Relaxed structures: P2/c InNbO4(110) on Fm-3m MgS(100)

2 cells of InNbO4(110) on 6 of MgS(100), with [001] along [001]; the film is strained by +3.1% and +0.5% in the plane and −1.6% along its normal. The learned potential PET-MAD placed the film on the substrate, for up to three pairs of terminations. DFT then relaxed up to 6 Å on each side of the interface, with the rest of the substrate held and the rest of the film rigid, and the same atoms of each slab alone.

The interface (20 In, 42 Mg, 20 Nb, 80 O and 42 S atoms), relaxed in r2SCAN+rVV10:
204
Lattice="3.6629 3.6629 0 -10.9889 10.9889 0 0 0 50.4" pbc="T T F"
S -1.833 5.491 7.293
S 1.83 5.491 7.293
S -5.496 9.153 7.293
S -1.833 9.153 7.293
S -9.159 12.816 7.293
S -5.496 12.816 7.293
Mg -0.003 3.662 7.476
Mg 3.66 3.662 7.476
Mg -3.666 7.325 7.476
Mg -0.003 7.325 7.476
Mg -7.329 10.988 7.476
Mg -3.666 10.988 7.476
Mg 1.831 1.831 9.904
Mg -1.832 5.493 9.904
Mg 1.831 5.493 9.904
Mg -5.495 9.156 9.904
Mg -1.832 9.156 9.904
Mg -5.495 12.819 9.904
S -0.001 3.66 9.984
S -3.664 7.323 9.984
S -0.001 7.323 9.984
S -7.327 10.986 9.984
S -3.664 10.986 9.984
S -7.327 14.649 9.984
Mg 0 0 12.548
S -1.831 1.831 12.548
S 1.831 1.831 12.548
Mg -3.663 3.663 12.548
Mg 0 3.663 12.548
S -5.494 5.494 12.548
S -1.831 5.494 12.548
Mg -7.326 7.326 12.548
Mg -3.663 7.326 12.548
S -9.157 9.157 12.548
S -5.494 9.157 12.548
Mg -7.326 10.989 12.548
S 0 0 15.138
Mg -1.831 1.831 15.138
Mg 1.831 1.831 15.138
S -3.663 3.663 15.138
S 0 3.663 15.138
Mg -5.494 5.494 15.138
Mg -1.831 5.494 15.138
S -7.326 7.326 15.138
S -3.663 7.326 15.138
Mg -9.157 9.157 15.138
Mg -5.494 9.157 15.138
S -7.326 10.989 15.138
Mg 0 0 17.728
S -1.831 1.831 17.728
S 1.831 1.831 17.728
Mg -3.663 3.663 17.728
Mg 0 3.663 17.728
S -5.494 5.494 17.728
S -1.831 5.494 17.728
Mg -7.326 7.326 17.728
Mg -3.663 7.326 17.728
S -9.157 9.157 17.728
S -5.494 9.157 17.728
Mg -7.326 10.989 17.728
Mg -1.805 1.843 20.241
Mg -9.15 9.197 20.206
S 0.004 3.69 20.286
S -3.695 7.295 20.34
S 0.001 7.265 20.31
S -10.924 10.999 20.326
S -3.715 11.018 20.345
Mg 1.867 1.871 20.386
Mg -1.91 5.499 20.415
Mg -5.482 9.116 20.367
Mg -1.809 9.076 20.366
S -7.311 11.02 20.392
S -1.795 1.865 22.825
Mg 0.053 3.71 22.759
S 1.905 1.962 22.909
Mg -0.01 7.112 22.933
S -1.803 8.924 22.942
S -5.569 9.179 22.863
Mg -3.59 10.785 22.854
Mg -7.284 11.062 22.95
Mg -0.007 0.199 22.982
S -1.888 5.393 23.06
Mg -3.788 7.328 23.249
S -9.22 9.44 23.534
O -3.683 10.955 24.752
O -0.167 0.887 24.959
O -3.124 3.127 25.003
O -4.426 6.952 25.189
Nb -1.457 2.212 25.521
In -3.916 4.954 25.536
In -9.829 10.425 25.717
O -0.47 3.67 25.934
Nb -6.09 7.63 25.942
O -6.146 9.451 26.185
O -2.076 7.97 26.323
O -7.838 13.042 26.3
O 1.853 5.111 27.19
O -3.014 5.383 27.383
O -3.338 10.472 27.415
O -8.779 10.823 27.43
In -0.034 4.48 27.92
Nb -2.659 7.281 27.895
O -4.505 7.855 28.015
In -5.367 10.056 27.991
Nb -8.304 12.755 28.047
O 0.905 2.404 28.136
O -0.601 6.53 28.167
O -6.115 12.022 28.208
O -1.608 3.566 29.009
O -7.371 14.146 28.994
O -1.739 8.595 29.053
O -7.062 9.098 29.058
In -0.69 1.51 29.246
Nb -3.365 4.275 29.21
Nb -8.807 9.707 29.186
In -6.045 6.954 29.292
O -2.935 6.137 29.766
O -8.43 11.607 29.773
O 1.019 4.616 29.903
O -4.41 10.1 29.933
O -0.163 7.332 30.937
O -5.657 12.826 30.937
O 0.144 2.162 31.091
O -5.35 7.656 31.091
In -2.156 6.803 31.611
In -7.65 12.297 31.611
Nb 0.548 4.064 31.662
Nb -4.946 9.559 31.662
O 2.675 3.324 31.846
O -1.199 4.73 31.812
O -2.819 8.818 31.846
O -6.694 10.224 31.812
O 1.49 5.435 32.667
O -3.796 5.86 32.696
O -4.004 10.93 32.667
O -9.29 11.354 32.696
Nb -0.048 1.034 32.85
Nb -5.543 6.528 32.85
In -2.837 3.787 32.901
In -8.331 9.281 32.901
O 0.358 2.937 33.42
O -5.136 8.431 33.42
O -1.167 6.921 33.575
O -6.661 12.415 33.575
O 3.1 4.141 34.592
O -2.395 9.636 34.592
O -2.087 4.466 34.746
O -7.582 9.96 34.746
In 1.107 3.612 35.266
Nb -1.683 6.368 35.317
In -4.388 9.107 35.266
Nb -7.178 11.863 35.317
O 0.444 5.628 35.501
O -3.431 7.034 35.468
O -5.051 11.122 35.501
O -8.925 12.528 35.468
O -0.741 7.739 36.322
O -6.236 13.234 36.322
O -0.533 2.669 36.351
O -6.028 8.164 36.351
Nb -2.28 3.338 36.505
Nb -7.774 8.832 36.505
In 0.426 0.596 36.556
In -5.068 6.091 36.556
O -1.873 5.241 37.075
O -7.368 10.735 37.075
O 2.096 3.731 37.23
O -3.399 9.225 37.23
O 0.842 6.427 38.235
O -4.652 11.921 38.235
O 1.182 1.293 38.396
O -4.312 6.787 38.396
In -1.137 5.919 38.91
In -6.631 11.413 38.91
Nb 1.615 3.166 38.977
Nb -3.88 8.66 38.977
O -0.149 3.795 39.133
O -5.643 9.289 39.133
O -1.768 7.928 39.181
O -7.263 13.422 39.181
O 2.554 4.555 39.966
O -2.736 4.982 39.975
O -2.94 10.049 39.966
O -8.231 10.476 39.975
In -1.807 2.881 40.144
In -7.302 8.375 40.144
Nb -4.485 5.661 40.181
Nb -9.979 11.155 40.181
O 1.494 2.058 40.767
O -4 7.553 40.767
O -0.067 5.889 40.851
O -5.562 11.384 40.851
O -4.94 5.283 41.919
O -10.435 10.777 41.919
O -1.47 3.619 42.056
O -6.965 9.113 42.056
In 2.473 2.566 42.539
Nb -0.5 5.076 42.482
In -3.021 8.06 42.539
Nb -5.994 10.57 42.482
O 1.091 4.146 43.07
O -1.754 6.362 43.136
O -4.403 9.64 43.07
O -7.249 11.856 43.136

The strained slab of P2/c InNbO4(110) alone (20 In, 20 Nb and 80 O atoms), relaxed in r2SCAN+rVV10:
120
Lattice="3.6629 3.6629 0 -10.9889 10.9889 0 0 0 32" pbc="T T F"
O -0.754 1.617 6.633
O -8.121 8.214 7.144
O -3.143 3.37 7.178
O -5.231 6.586 7.167
In -4.218 4.901 7.83
Nb -1.555 2.527 7.851
Nb -6.494 7.688 7.957
O -0.463 3.959 8.308
In -9.305 9.404 8.261
O -5.847 9.34 8.358
O -7.649 13.233 8.439
O -2.345 7.761 8.51
O 1.996 5.109 9.527
O -3.385 10.562 9.555
O -8.561 10.826 9.595
O -3.237 5.378 9.651
Nb -8.238 12.766 10.132
In 0.068 4.535 10.177
Nb -2.714 7.231 10.208
O -5.925 12.038 10.215
In -5.351 9.957 10.27
O 1.028 2.375 10.354
O -0.649 6.543 10.419
O -4.501 7.907 10.411
O -7.225 14.079 11.192
O -1.587 3.614 11.269
O -1.8 8.603 11.287
O -7.056 9.1 11.299
In -0.646 1.498 11.416
Nb -3.344 4.248 11.43
In -6.047 6.933 11.508
Nb -8.786 9.778 11.468
O -8.318 11.615 11.946
O -2.952 6.11 12.028
O 1.071 4.595 12.156
O -4.402 10.153 12.176
O -0.157 7.318 13.166
O -5.651 12.812 13.166
O 0.15 2.148 13.321
O -5.344 7.643 13.321
In -2.15 6.789 13.841
In -7.644 12.284 13.841
Nb 0.554 4.051 13.892
Nb -4.94 9.545 13.892
O -1.193 4.716 14.042
O -6.688 10.211 14.042
O 2.681 3.31 14.076
O -2.813 8.805 14.076
O 1.496 5.422 14.897
O -3.79 5.846 14.926
O -3.998 10.916 14.897
O -9.284 11.341 14.926
Nb -0.042 1.02 15.08
In -2.831 3.773 15.131
Nb -5.537 6.514 15.08
In -8.325 9.268 15.131
O 0.364 2.923 15.65
O -5.13 8.418 15.65
O -1.161 6.907 15.805
O -6.655 12.402 15.805
O 3.106 4.128 16.822
O -2.389 9.622 16.822
O -2.081 4.452 16.976
O -7.576 9.947 16.976
In 1.113 3.599 17.496
Nb -1.677 6.355 17.547
In -4.381 9.093 17.496
Nb -7.171 11.849 17.547
O 0.45 5.614 17.731
O -3.425 7.02 17.697
O -5.045 11.109 17.731
O -8.919 12.515 17.697
O -0.527 2.656 18.581
O -0.735 7.726 18.552
O -6.022 8.15 18.581
O -6.23 13.22 18.552
Nb -2.274 3.324 18.735
Nb -7.768 8.818 18.735
In 0.432 0.583 18.786
In -5.062 6.077 18.786
O -1.867 5.227 19.305
O -7.362 10.721 19.305
O 2.102 3.717 19.46
O -3.393 9.211 19.46
O 0.848 6.413 20.465
O -4.646 11.908 20.465
O 1.188 1.279 20.626
O -4.306 6.774 20.626
In -1.131 5.905 21.14
In -6.625 11.399 21.14
Nb 1.621 3.152 21.207
Nb -3.874 8.647 21.207
O -0.143 3.781 21.362
O -1.762 7.914 21.41
O -5.637 9.276 21.362
O -7.257 13.409 21.41
O 2.56 4.541 22.196
O -2.73 4.968 22.205
O -2.934 10.036 22.196
O -8.225 10.463 22.205
In -1.801 2.867 22.374
Nb -4.479 5.647 22.411
In -7.296 8.362 22.374
Nb -9.973 11.142 22.411
O 1.5 2.045 22.997
O -3.994 7.539 22.997
O -0.061 5.876 23.081
O -5.556 11.37 23.081
O -4.934 5.269 24.149
O -10.429 10.764 24.149
O -1.464 3.605 24.285
O -6.959 9.099 24.285
Nb -0.494 5.062 24.712
Nb -5.988 10.557 24.712
In 2.479 2.552 24.769
In -3.015 8.046 24.769
O 1.097 4.132 25.3
O -4.397 9.626 25.3
O -1.748 6.348 25.365
O -7.243 11.843 25.365
